Relaxed surfaces of Ti2Ni5Pd (P3m1)

Miller indices refer to the conventional cell with roughly a = 5.1 Å, c = 25.2 Å. A slab's termination, or an adsorbate's site, needn't be the most stable one. Unless it was free, the lattice is the bulk crystal's, which may come from another functional.

A (0001) slab (30 Ni, 6 Pd and 12 Ti atoms), relaxed in r2SCAN with the first 32 atoms held:
48
Lattice="5.1625 0 0 -2.5813 4.4709 0 0 0 37.3798" pbc="T T F"
Ni 1.339 0.773 11.574
Ni 3.823 0.773 11.574
Ni 2.581 2.924 11.574
Ti 0 2.981 11.558
Ti 0 0 13.608
Ni -1.29 2.236 13.603
Ni 1.29 2.236 13.603
Ni 0 4.47 13.603
Ni 0 1.546 15.636
Ti 2.581 1.49 15.633
Ni -1.242 3.698 15.636
Ni 1.242 3.698 15.636
Ti 0 0 17.67
Ni 2.581 0.001 17.668
Ni 1.291 2.235 17.668
Ni 3.871 2.235 17.668
Ni 1.338 0.773 19.7
Ni 3.824 0.773 19.7
Ni 2.581 2.925 19.7
Ti 0 2.981 19.699
Ti 0 0 21.736
Ni -1.29 2.236 21.731
Ni 1.29 2.236 21.731
Ni 0 4.47 21.731
Ni 0 1.546 23.765
Ti 2.581 1.49 23.76
Ni -1.242 3.698 23.765
Ni 1.242 3.698 23.765
Ti 0 0 25.798
Ni 2.581 0.002 25.799
Ni 1.292 2.235 25.799
Ni 3.87 2.235 25.799
Pd 0 1.488 7.345
Pd -1.293 3.727 7.345
Pd 1.293 3.727 7.345
Ti 2.581 1.49 7.553
Ti 0 0 9.525
Ni 2.581 0.008 9.55
Ni 1.298 2.231 9.55
Ni 3.865 2.231 9.55
Ni 1.325 0.765 27.802
Ni 3.837 0.765 27.802
Ni 2.581 2.941 27.802
Ti 0 2.981 27.942
Ti 0 0 29.685
Pd -1.288 2.237 30.088
Pd 1.288 2.237 30.088
Pd 0 4.468 30.088
